Relaxed structures from a DFT study of an adlayer of NbCp on Si-terminated NbSi2(10-12)

They can include metastable forms and reference structures, such as a clean host or a free molecule. Learned potentials proposed many of the starting structures, and made any amorphous part.

A slab (C40H40Nb44Si80), relaxed in rev-vdW-DF2 with the first 60 atoms held:
204
Lattice="14.3393 0 0 -1.4309 14.2677 0 0 0 27.5" pbc="T T F"
Si 10.837 1.617 6
Si 6.56 2.243 6.037
Si -0.275 5.184 6
Si 9.787 5.81 6.037
Si 2.952 8.751 6
Si 13.014 9.377 6.037
Si 6.179 12.318 6
Si 1.902 12.944 6.037
Si 13.782 0.504 6.487
Si 2.67 4.071 6.487
Si 5.897 7.638 6.487
Si 9.124 11.205 6.487
Nb 8.364 0.541 6.881
Si 4.105 1.081 6.863
Nb 11.592 4.108 6.881
Si 7.332 4.648 6.863
Nb 0.479 7.675 6.881
Si 10.559 8.215 6.863
Nb 3.706 11.241 6.881
Si -0.553 11.782 6.863
Nb 0.284 2.986 7.313
Nb 3.511 6.553 7.313
Nb 6.738 10.12 7.313
Nb 9.965 13.687 7.313
Nb 1.702 0.082 7.744
Nb 4.929 3.648 7.744
Nb 8.156 7.215 7.744
Nb 11.384 10.782 7.744
Si 9.119 3.031 7.763
Si 12.346 6.598 7.763
Si 1.234 10.165 7.763
Si 4.461 13.732 7.763
Si 12.238 1.901 8.138
Si 1.126 5.468 8.138
Si 4.353 9.035 8.138
Si 7.58 12.602 8.138
Si 6.803 2.023 8.588
Si 2.526 2.649 8.626
Si 10.03 5.59 8.588
Si 5.753 6.216 8.626
Si 13.257 9.157 8.588
Si 8.981 9.783 8.626
Si 2.145 12.724 8.588
Si 12.208 13.35 8.626
Si 9.748 0.911 9.076
Si 12.975 4.478 9.076
Si 1.863 8.045 9.076
Si 5.09 11.611 9.076
Nb 4.331 0.947 9.47
Si 0.071 1.487 9.451
Nb 7.558 4.514 9.47
Si 3.298 5.054 9.451
Nb 10.785 8.081 9.47
Si 6.525 8.621 9.451
Nb -0.327 11.648 9.47
Si 9.753 12.188 9.451
Nb 10.589 3.393 9.901
Nb -0.523 6.959 9.901
Nb 2.704 10.526 9.901
Nb 5.931 14.093 9.901
Nb 12.008 0.479 10.335
Si 5.069 3.444 10.323
Nb 0.873 4.058 10.313
Si 8.29 7.012 10.323
Nb 4.123 7.612 10.335
Si 11.524 10.578 10.323
Nb 7.327 11.191 10.313
Si 0.405 14.146 10.323
Si 8.239 2.303 10.731
Si 11.427 5.862 10.726
Si 0.354 9.436 10.731
Si 3.542 12.996 10.726
Si 2.701 2.441 11.249
Si 12.841 3.047 11.246
Si 5.982 5.979 11.167
Si 1.714 6.634 11.247
Si 9.155 9.575 11.248
Si 4.956 10.181 11.246
Si 12.436 13.113 11.168
Si 8.168 13.768 11.248
Si 5.74 1.331 11.667
Si 8.921 4.929 11.738
Si 12.195 8.465 11.667
Si 1.036 12.063 11.738
Nb 0.287 1.361 12.048
Nb 3.504 4.949 11.974
Si 13.608 5.432 12.017
Nb 6.741 8.495 12.048
Nb 9.958 12.083 11.974
Si 5.723 12.566 12.017
Si 10.429 1.826 12.074
Si 2.545 8.959 12.074
Nb 3.348 0.229 12.394
Nb 6.578 3.74 12.415
Nb 9.803 7.363 12.393
Nb 13.033 10.874 12.414
Nb 7.992 0.822 12.883
Nb 11.196 4.418 12.886
Nb 0.107 7.956 12.883
Nb 3.311 11.552 12.885
Si 12.232 0.193 13.005
Si 1.047 3.967 12.975
Si 4.348 7.327 13.004
Si 7.501 11.1 12.975
Si 4.239 2.751 13.181
Si 10.693 9.885 13.18
Si 7.042 6.169 13.343
Si -0.841 13.303 13.343
Si 8.859 3.265 13.579
Si 11.992 6.91 13.569
Si 0.975 10.399 13.577
Si 4.107 14.043 13.57
Si 13.113 2.869 13.845
Si 5.228 10.003 13.845
Si 1.976 6.251 13.897
Si 8.43 13.387 13.895
Nb 4.677 5.096 14.598
Nb 11.135 12.227 14.596
Nb 10.657 1.761 14.72
Nb 13.748 5.477 14.651
Nb 2.772 8.895 14.72
Nb 5.865 12.61 14.652
H 2.498 1.071 14.829
H 8.956 8.194 14.831
Nb 13.782 0.637 15.017
Nb 5.897 7.771 15.016
C 1.758 1.03 15.628
C 8.215 8.157 15.628
H 3.56 2.348 15.73
H 10.019 9.477 15.727
H 7.527 10.27 15.744
H 7.902 1.2 15.816
H 6.238 2.605 15.798
H 1.065 3.14 15.75
H 10.947 5.025 15.798
H 0.015 8.335 15.811
H 12.697 9.736 15.793
H 3.063 12.171 15.803
C 4.1 3.23 16.037
C 10.559 10.359 16.035
C 0.998 2.12 16.116
C 5.518 3.341 16.141
C 7.457 9.251 16.113
C 11.977 10.471 16.136
C 8.868 1.464 16.233
C 11.94 5.235 16.187
H 8.28 6.011 16.199
C 0.979 8.6 16.23
C 4.059 12.374 16.191
H 0.399 13.15 16.194
C 7.841 6.994 16.35
C -0.042 14.132 16.347
H 12.853 3.209 16.381
H 8.715 3.688 16.437
H 4.96 10.343 16.378
H 0.824 10.825 16.427
H 5.443 0.324 16.517
C 12.95 4.277 16.501
H 11.879 7.453 16.508
C 5.063 11.409 16.5
C 9.902 0.556 16.614
C 9.296 2.778 16.56
C 3.524 4.413 16.577
C 12.428 6.514 16.569
H 1.963 6.615 16.572
C 2.013 7.694 16.616
C 1.406 9.916 16.554
C 9.983 11.542 16.576
C 4.555 13.65 16.575
H 8.421 13.744 16.567
H 2.461 4.61 16.667
H 8.92 11.739 16.668
C 5.807 4.571 16.759
C 12.267 11.701 16.755
H 6.802 4.909 17.013
C 4.581 5.252 17.03
H -1.078 12.04 17.008
C 11.04 12.381 17.028
C 10.983 1.322 17.132
C 10.579 2.686 17.131
C -0.283 4.965 17.068
C -0.629 6.337 17.132
C 3.092 8.463 17.135
C 2.687 9.826 17.129
C 6.175 12.089 17.067
C 5.837 13.464 17.135
C 0.167 1.628 17.168
C 6.623 8.764 17.165
C 0.411 0.24 17.304
C 6.863 7.376 17.305
H 0.603 4.512 17.503
H 7.059 11.63 17.498
H 11.888 0.939 17.587
H 11.125 3.507 17.569
H 4.451 6.165 17.596
H -0.047 7.108 17.613
H 3.997 8.081 17.592
H 3.232 10.649 17.565
H 10.911 13.292 17.596
H 6.425 14.229 17.618
H 13.855 2.214 17.809
H 5.973 9.353 17.804
H 6.418 6.738 18.061
H 12.877 13.867 18.06

A slab (C40H40Nb44Si80), relaxed in rev-vdW-DF2 with the first 60 atoms held:
204
Lattice="14.3393 0 0 -1.4309 14.2677 0 0 0 27.5" pbc="T T F"
Si 10.837 1.617 6
Si 6.56 2.243 6.037
Si -0.275 5.184 6
Si 9.787 5.81 6.037
Si 2.952 8.751 6
Si 13.014 9.377 6.037
Si 6.179 12.318 6
Si 1.902 12.944 6.037
Si 13.782 0.504 6.487
Si 2.67 4.071 6.487
Si 5.897 7.638 6.487
Si 9.124 11.205 6.487
Nb 8.364 0.541 6.881
Si 4.105 1.081 6.863
Nb 11.592 4.108 6.881
Si 7.332 4.648 6.863
Nb 0.479 7.675 6.881
Si 10.559 8.215 6.863
Nb 3.706 11.241 6.881
Si -0.553 11.782 6.863
Nb 0.284 2.986 7.313
Nb 3.511 6.553 7.313
Nb 6.738 10.12 7.313
Nb 9.965 13.687 7.313
Nb 1.702 0.082 7.744
Nb 4.929 3.648 7.744
Nb 8.156 7.215 7.744
Nb 11.384 10.782 7.744
Si 9.119 3.031 7.763
Si 12.346 6.598 7.763
Si 1.234 10.165 7.763
Si 4.461 13.732 7.763
Si 12.238 1.901 8.138
Si 1.126 5.468 8.138
Si 4.353 9.035 8.138
Si 7.58 12.602 8.138
Si 6.803 2.023 8.588
Si 2.526 2.649 8.626
Si 10.03 5.59 8.588
Si 5.753 6.216 8.626
Si 13.257 9.157 8.588
Si 8.981 9.783 8.626
Si 2.145 12.724 8.588
Si 12.208 13.35 8.626
Si 9.748 0.911 9.076
Si 12.975 4.478 9.076
Si 1.863 8.045 9.076
Si 5.09 11.611 9.076
Nb 4.331 0.947 9.47
Si 0.071 1.487 9.451
Nb 7.558 4.514 9.47
Si 3.298 5.054 9.451
Nb 10.785 8.081 9.47
Si 6.525 8.621 9.451
Nb -0.327 11.648 9.47
Si 9.753 12.188 9.451
Nb 10.589 3.393 9.901
Nb -0.523 6.959 9.901
Nb 2.704 10.526 9.901
Nb 5.931 14.093 9.901
Si 5.074 3.445 10.328
Nb 0.876 4.057 10.32
Si 8.296 6.995 10.318
Si 11.525 10.576 10.344
Nb 7.328 11.172 10.331
Si 0.416 14.147 10.309
Nb 12.014 0.475 10.355
Nb 4.113 7.609 10.368
Si 8.235 2.314 10.73
Si 11.421 5.867 10.73
Si 0.358 9.432 10.723
Si 3.552 12.997 10.73
Si 9.24 9.55 11.086
Si 2.719 2.445 11.228
Si 12.836 3.048 11.239
Si 5.997 6.011 11.186
Si 1.712 6.64 11.246
Si 8.174 13.756 11.225
Si 4.94 10.191 11.251
Si 12.431 13.12 11.251
Si 5.735 1.346 11.651
Si 8.905 4.933 11.75
Si 12.157 8.446 11.672
Si 1.058 12.027 11.722
Nb 6.796 8.553 11.93
Nb 0.309 1.393 12.038
Si 10.412 1.839 12.049
Nb 3.53 4.954 11.991
Si 13.575 5.45 12.012
Si 2.519 8.954 12.048
Nb 9.974 12.043 12.049
Si 5.728 12.551 12.037
Nb 3.35 0.206 12.384
Nb 13.071 10.863 12.415
Nb 6.554 3.797 12.471
Nb 9.708 7.365 12.46
Nb 7.949 0.841 12.856
Nb 11.194 4.405 12.871
Nb 0.071 7.966 12.885
Nb 3.349 11.544 12.895
Si 0.994 3.98 12.983
Si 12.189 0.155 13.075
Si 7.58 11.046 13.091
Si 4.197 2.66 13.195
Si 4.397 7.32 13.194
Si -0.537 13.419 13.279
Si 7.123 6.309 13.358
Si 9.692 9.829 13.434
Si 8.849 3.255 13.581
Si 11.934 6.909 13.605
Si 0.981 10.388 13.58
Si 4.116 14.04 13.599
Si 13.099 2.843 13.822
Si 1.951 6.298 13.808
Si 8.333 13.491 13.751
Si 5.163 9.845 13.86
Nb 11.688 12.195 14.419
Nb 4.736 4.761 14.511
Nb 13.741 5.492 14.643
Nb 7.586 8.653 14.6
Nb 10.649 1.776 14.681
Nb 2.712 8.894 14.666
Nb 5.892 12.542 14.658
H 2.527 1.169 14.796
Nb 13.84 0.624 14.991
H 10.773 9.27 15.34
C 1.796 1.098 15.598
H 1.027 3.173 15.7
H 7.975 1.064 15.844
H 8.26 5.892 15.827
H 13.325 9.754 15.77
C 11.155 10.198 15.751
H 3.862 2.059 15.88
H 6.503 2.554 15.936
H 10.981 5.12 15.915
H 0.131 8.141 15.927
H 3.13 12.144 15.909
C 12.519 10.429 16.024
C 1.002 2.16 16.086
C 4.321 3.003 16.137
H 9.332 11.46 16.102
C 8.948 1.331 16.236
C 5.721 3.25 16.216
C 8.066 6.892 16.204
C 10.404 11.316 16.228
H 0.533 13.23 16.184
H 12.834 3.205 16.318
C 11.998 5.273 16.268
H 10.116 7.713 16.318
C 1.098 8.443 16.304
H 5.005 10.267 16.344
C 4.144 12.317 16.262
C 0.051 14.192 16.333
H 5.833 7.009 16.353
H 8.563 13.615 16.439
C 10.026 0.428 16.514
C 12.976 4.259 16.492
H 2.196 6.492 16.518
C 6.799 7.469 16.517
C 9.053 7.866 16.459
C 5.136 11.324 16.51
H 5.605 0.262 16.635
C 9.356 2.635 16.615
H 8.747 3.535 16.575
C 3.644 4.168 16.596
C 2.204 7.574 16.576
C 1.479 9.764 16.647
H 0.854 10.651 16.601
H 2.568 4.289 16.666
C 12.57 6.509 16.685
H 12.094 7.486 16.684
C 12.618 11.662 16.703
C 4.691 13.572 16.652
C 5.898 4.542 16.768
C 11.312 12.22 16.839
C 11.107 1.198 17.028
C -0.207 4.866 17.05
H 6.847 4.999 17.012
C 4.623 5.113 17.004
C 3.274 8.385 17.045
C 7.023 8.776 17.009
C 8.415 9.031 16.968
C 6.296 11.962 17.026
C 0.196 1.646 17.146
C 10.672 2.552 17.113
C 2.801 9.719 17.126
H -0.806 12.067 17.11
C -0.482 6.242 17.196
C 5.991 13.339 17.15
C 0.494 0.27 17.29
H 12.035 0.811 17.433
H 0.672 4.36 17.433
H 4.25 8.051 17.379
H 6.271 9.434 17.422
H 8.919 9.907 17.354
H 7.211 11.482 17.357
H 11.031 13.104 17.397
H 4.416 6.063 17.482
H 11.213 3.368 17.567
H 3.328 10.553 17.562
H 6.622 14.075 17.623
H 0.157 6.954 17.695
H 13.858 2.207 17.783
H -1.365 13.885 18.044

A slab (C40H40Nb44Si80), relaxed in rev-vdW-DF2 with the first 60 atoms held:
204
Lattice="14.3393 0 0 -1.4309 14.2677 0 0 0 27.5" pbc="T T F"
Si 10.837 1.617 6
Si 6.56 2.243 6.037
Si -0.275 5.184 6
Si 9.787 5.81 6.037
Si 2.952 8.751 6
Si 13.014 9.377 6.037
Si 6.179 12.318 6
Si 1.902 12.944 6.037
Si 13.782 0.504 6.487
Si 2.67 4.071 6.487
Si 5.897 7.638 6.487
Si 9.124 11.205 6.487
Nb 8.364 0.541 6.881
Si 4.105 1.081 6.863
Nb 11.592 4.108 6.881
Si 7.332 4.648 6.863
Nb 0.479 7.675 6.881
Si 10.559 8.215 6.863
Nb 3.706 11.241 6.881
Si -0.553 11.782 6.863
Nb 0.284 2.986 7.313
Nb 3.511 6.553 7.313
Nb 6.738 10.12 7.313
Nb 9.965 13.687 7.313
Nb 1.702 0.082 7.744
Nb 4.929 3.648 7.744
Nb 8.156 7.215 7.744
Nb 11.384 10.782 7.744
Si 9.119 3.031 7.763
Si 12.346 6.598 7.763
Si 1.234 10.165 7.763
Si 4.461 13.732 7.763
Si 12.238 1.901 8.138
Si 1.126 5.468 8.138
Si 4.353 9.035 8.138
Si 7.58 12.602 8.138
Si 6.803 2.023 8.588
Si 2.526 2.649 8.626
Si 10.03 5.59 8.588
Si 5.753 6.216 8.626
Si 13.257 9.157 8.588
Si 8.981 9.783 8.626
Si 2.145 12.724 8.588
Si 12.208 13.35 8.626
Si 9.748 0.911 9.076
Si 12.975 4.478 9.076
Si 1.863 8.045 9.076
Si 5.09 11.611 9.076
Nb 4.331 0.947 9.47
Si 0.071 1.487 9.451
Nb 7.558 4.514 9.47
Si 3.298 5.054 9.451
Nb 10.785 8.081 9.47
Si 6.525 8.621 9.451
Nb -0.327 11.648 9.47
Si 9.753 12.188 9.451
Nb 10.589 3.393 9.901
Nb -0.523 6.959 9.901
Nb 2.704 10.526 9.901
Nb 5.931 14.093 9.901
Si 5.072 3.443 10.344
Nb 0.875 4.038 10.332
Si 8.302 7.012 10.309
Si 11.529 10.578 10.328
Nb 7.33 11.191 10.319
Si 0.411 14.129 10.318
Nb 11.999 0.475 10.368
Nb 4.13 7.609 10.355
Si 8.244 2.298 10.724
Si 11.438 5.862 10.73
Si 0.351 9.447 10.729
Si 3.536 13.001 10.729
Si 2.787 2.418 11.087
Si 1.721 6.622 11.225
Si 9.174 9.579 11.227
Si 4.952 10.182 11.238
Si 12.452 13.144 11.184
Si 8.167 13.775 11.245
Si 12.826 3.056 11.251
Si 5.979 5.987 11.251
Si 5.703 1.313 11.673
Si 8.946 4.892 11.723
Si 12.192 8.476 11.652
Si 1.022 12.067 11.749
Nb 0.344 1.419 11.929
Si 10.405 1.821 12.047
Nb 3.525 4.912 12.05
Si 13.615 5.417 12.037
Nb 6.766 8.528 12.038
Si 2.529 8.974 12.049
Nb 9.985 12.089 11.993
Si 5.691 12.585 12.012
Nb 6.619 3.73 12.416
Nb 9.808 7.339 12.383
Nb 3.256 0.232 12.46
Nb 13.012 10.929 12.468
Nb 7.956 0.833 12.884
Nb 11.237 4.409 12.895
Nb 0.067 7.975 12.857
Nb 3.31 11.54 12.87
Si 7.452 11.117 12.981
Si 1.133 3.909 13.091
Si 4.309 7.293 13.077
Si 12.286 0.183 13.196
Si 10.652 9.795 13.191
Si 7.356 6.287 13.276
Si 3.251 2.698 13.432
Si -0.762 13.44 13.357
Si 8.87 3.252 13.584
Si 12.004 6.903 13.606
Si 0.966 10.389 13.583
Si 4.051 14.042 13.604
Si 1.885 6.359 13.75
Si 5.218 9.984 13.821
Si 8.405 13.438 13.803
Si 13.057 2.713 13.857
Nb 5.245 5.07 14.42
Nb 11.212 11.884 14.51
Nb 1.15 1.512 14.596
Nb 5.862 12.632 14.643
Nb 10.609 1.758 14.666
Nb 13.788 5.406 14.659
Nb 2.771 8.916 14.68
H 9 8.311 14.781
Nb 5.971 7.768 14.986
H 4.359 2.147 15.338
C 8.269 8.244 15.583
H 7.504 10.32 15.677
H 6.909 2.647 15.775
C 4.735 3.075 15.755
H 0.43 13.021 15.81
H 8.036 1.017 15.944
H 11.043 4.994 15.935
H 0.111 8.177 15.856
H 10.346 9.177 15.875
H 12.986 9.666 15.899
H 3.108 12.271 15.927
C 6.098 3.315 16.029
H 2.903 4.325 16.106
C 7.477 9.309 16.068
C 10.81 10.119 16.133
C 3.976 4.187 16.233
H 8.438 6.112 16.18
C 1.083 8.454 16.245
C 12.21 10.363 16.194
C 0.228 14.018 16.191
H 3.7 0.594 16.293
C 9.009 1.306 16.315
H 12.926 3.117 16.339
C 12.059 5.166 16.28
C 7.957 7.075 16.325
H 4.955 10.348 16.316
C 4.127 12.42 16.276
C 2.637 0.734 16.442
H 2.151 6.48 16.439
H 12.335 14.111 16.358
C 0.388 0.313 16.515
C 13.055 4.173 16.51
C 2.171 7.562 16.515
C 5.102 11.402 16.493
H 8.661 13.611 16.5
C 10.11 0.424 16.567
H 8.789 3.513 16.639
C 1.479 9.762 16.62
H 0.861 10.655 16.583
C 10.14 11.282 16.606
H 5.664 0.363 16.699
C 9.405 2.62 16.668
C 6.188 4.548 16.707
C 12.609 6.419 16.672
H 12.092 7.377 16.667
H 9.066 11.404 16.694
C 12.397 11.651 16.75
C 4.705 13.652 16.694
C 4.878 5.098 16.844
C 11.191 1.221 17.032
C 0.601 1.622 17.008
C 1.989 1.891 16.957
C -0.12 4.809 17.018
C 3.247 8.342 17.024
C 6.264 12.003 17.047
H -0.989 12.107 16.982
C 11.126 12.223 17.007
C 10.732 2.558 17.133
H 7.1 4.959 17.116
C 6.674 8.802 17.133
C 2.799 9.693 17.11
C -0.426 6.184 17.156
C 5.993 13.379 17.2
H 2.487 2.771 17.343
H 0.799 4.327 17.337
C 6.972 7.426 17.283
H 12.169 0.874 17.35
H -0.156 2.271 17.428
H 4.592 5.979 17.404
H 4.182 7.965 17.423
H 7.144 11.494 17.422
H 10.927 13.169 17.495
H 11.27 3.381 17.574
H 0.208 6.918 17.628
H 3.334 10.515 17.561
H 6.637 14.087 17.698
H 6 9.365 17.77
H 6.543 6.777 18.042

A slab (C45H45Nb45Si80), relaxed in rev-vdW-DF2 with the first 60 atoms held:
215
Lattice="14.3393 0 0 -1.4309 14.2677 0 0 0 27.5" pbc="T T F"
Si 10.837 1.617 6
Si 6.56 2.243 6.037
Si -0.275 5.184 6
Si 9.787 5.81 6.037
Si 2.952 8.751 6
Si 13.014 9.377 6.037
Si 6.179 12.318 6
Si 1.902 12.944 6.037
Si 13.782 0.504 6.487
Si 2.67 4.071 6.487
Si 5.897 7.638 6.487
Si 9.124 11.205 6.487
Nb 8.364 0.541 6.881
Si 4.105 1.081 6.863
Nb 11.592 4.108 6.881
Si 7.332 4.648 6.863
Nb 0.479 7.675 6.881
Si 10.559 8.215 6.863
Nb 3.706 11.241 6.881
Si -0.553 11.782 6.863
Nb 0.284 2.986 7.313
Nb 3.511 6.553 7.313
Nb 6.738 10.12 7.313
Nb 9.965 13.687 7.313
Nb 1.702 0.082 7.744
Nb 4.929 3.648 7.744
Nb 8.156 7.215 7.744
Nb 11.384 10.782 7.744
Si 9.119 3.031 7.763
Si 12.346 6.598 7.763
Si 1.234 10.165 7.763
Si 4.461 13.732 7.763
Si 12.238 1.901 8.138
Si 1.126 5.468 8.138
Si 4.353 9.035 8.138
Si 7.58 12.602 8.138
Si 6.803 2.023 8.588
Si 2.526 2.649 8.626
Si 10.03 5.59 8.588
Si 5.753 6.216 8.626
Si 13.257 9.157 8.588
Si 8.981 9.783 8.626
Si 2.145 12.724 8.588
Si 12.208 13.35 8.626
Si 9.748 0.911 9.076
Si 12.975 4.478 9.076
Si 1.863 8.045 9.076
Si 5.09 11.611 9.076
Nb 4.331 0.947 9.47
Si 0.071 1.487 9.451
Nb 7.558 4.514 9.47
Si 3.298 5.054 9.451
Nb 10.785 8.081 9.47
Si 6.525 8.621 9.451
Nb -0.327 11.648 9.47
Si 9.753 12.188 9.451
Nb 10.589 3.393 9.901
Nb -0.523 6.959 9.901
Nb 2.704 10.526 9.901
Nb 5.931 14.093 9.901
Nb 11.996 0.462 10.32
Si 5.081 3.447 10.316
Si 8.32 7.009 10.302
Nb 4.109 7.665 10.33
Si 11.53 10.56 10.31
Nb 7.345 11.167 10.302
Nb 0.901 4.069 10.373
Si 0.463 14.119 10.405
Si 8.198 2.313 10.724
Si 11.463 5.846 10.705
Si 0.319 9.413 10.716
Si 3.55 12.993 10.755
Si 12.847 3.035 11.118
Si 2.755 2.421 11.221
Si 5.969 6.045 11.159
Si 1.706 6.636 11.222
Si 9.185 9.564 11.245
Si 12.473 13.129 11.152
Si 8.202 13.721 11.228
Si 4.937 10.18 11.254
Si 5.764 1.333 11.672
Si 8.896 4.882 11.745
Si 12.158 8.397 11.655
Si 1.085 12.024 11.678
Nb 0.286 1.33 12.011
Si 10.337 1.871 12.038
Nb 3.585 5.034 12.002
Nb 6.769 8.531 12.005
Si 5.75 12.518 12.021
Si 2.396 9.12 12.078
Nb 10.057 12.083 12.063
Si 13.658 5.45 12.23
Nb 6.497 3.839 12.43
Nb 9.822 7.306 12.358
Nb 13.033 10.794 12.401
Nb 3.438 0.218 12.551
Nb 11.144 4.409 12.828
Nb 8.009 0.805 12.86
Si 4.204 7.607 12.922
Nb 0.057 7.992 12.868
Si 7.57 11.054 12.944
Nb 3.378 11.527 12.945
Si 12.289 0.429 12.993
Si 1.186 3.835 13.043
Si 7.32 6.319 13.171
Si 10.683 9.735 13.177
Si 3.947 2.884 13.296
Si 13.021 2.764 13.497
Si 12.085 6.79 13.573
Si 8.74 3.218 13.705
Si 12.311 12.933 13.694
Si 4.254 13.85 13.725
Si 2.032 6.549 13.753
Si 5.319 9.885 13.908
Si 8.29 13.382 13.853
Nb 0.518 12.478 14.19
H 3.339 1.037 14.513
Nb 5.99 1.948 14.48
Nb 10.815 1.854 14.641
Si -0.075 9.904 14.585
Nb 6.025 12.357 14.641
Nb 2.52 9.279 14.677
H 0.692 1.021 14.811
Nb 5.784 7.435 14.913
C 2.762 0.189 14.972
Nb 2.741 4.504 14.976
H 8.713 8.371 15.011
H 9.088 10.464 15.013
Nb 12.049 8.761 15.232
H 11.875 10.884 15.227
C 1.37 0.293 15.255
Nb 10.336 13.226 15.267
H -0.177 3.86 15.392
H 8.342 5.785 15.602
C 7.955 7.989 15.69
C 9.626 11.026 15.767
C 11.047 11.096 15.941
C 1.887 13.482 15.875
C 0.676 4.082 16.023
H 0.53 6.278 16.03
C 7.742 6.606 15.991
H 2.942 13.247 15.953
H 7.414 4.145 16.123
H 10.3 6.371 16.124
H 13.533 2.26 16.188
H 4.791 4.417 16.203
H 4.731 11.847 16.238
H 6.44 14.018 16.195
C 12.463 2.228 16.326
C 6.715 3.346 16.325
C 5.306 3.455 16.337
H 11.778 4.365 16.283
C -0.368 13.623 16.265
C 11.556 3.317 16.444
C 1.049 5.398 16.385
H 12.94 5.948 16.351
C 7.068 8.758 16.49
H 7.015 9.842 16.535
C 11.749 1.026 16.62
C 7.052 2.002 16.636
H 1.514 2.087 16.639
C 4.771 2.17 16.637
C 11.007 7.051 16.586
H 4.891 9.815 16.591
C 0.82 12.954 16.642
H 8.056 1.625 16.738
H 3.728 1.891 16.685
C 1.56 3.169 16.672
C 12.414 6.833 16.686
H 3.884 7.299 16.691
C 3.329 8.236 16.706
C 3.852 9.554 16.679
H 12.981 13.463 16.663
C 5.843 1.279 16.833
C 1.923 8.346 16.848
C 2.783 10.469 16.789
C 9.015 11.748 16.817
C 10.302 2.799 16.881
H 1.231 7.535 16.939
C 1.582 9.713 16.908
H 2.883 11.538 16.887
C 5.566 12.059 16.946
H 12.319 0.134 16.966
C 10.414 1.401 17.01
C 6.703 6.527 16.968
H 7.951 11.837 16.989
C 6.294 13.298 17.014
H 5.763 0.238 17.124
H 9.413 3.394 17.07
H 0.586 10.098 17.102
C 11.286 11.919 17.087
C 10.715 8.299 17.189
H 9.659 0.694 17.319
C 2.165 5.307 17.269
C 6.308 7.855 17.277
H 9.734 8.753 17.285
C 12.985 7.934 17.374
H 0.888 12.197 17.418
C 2.456 3.939 17.451
H 6.335 5.63 17.456
H 12.252 12.084 17.552
C 10.025 12.313 17.618
H -0.33 8.044 17.696
C 11.946 8.849 17.659
H 2.663 6.115 17.791
H 5.554 8.128 18.009
H 3.252 3.553 18.08
H 12.058 9.782 18.202
C 5.586 11.489 18.258
C 6.752 13.453 18.329
H 9.859 12.939 18.493
H 5.087 10.579 18.574
H 8.758 0.012 18.737
C 6.317 12.338 19.085
H 6.534 12.166 20.138
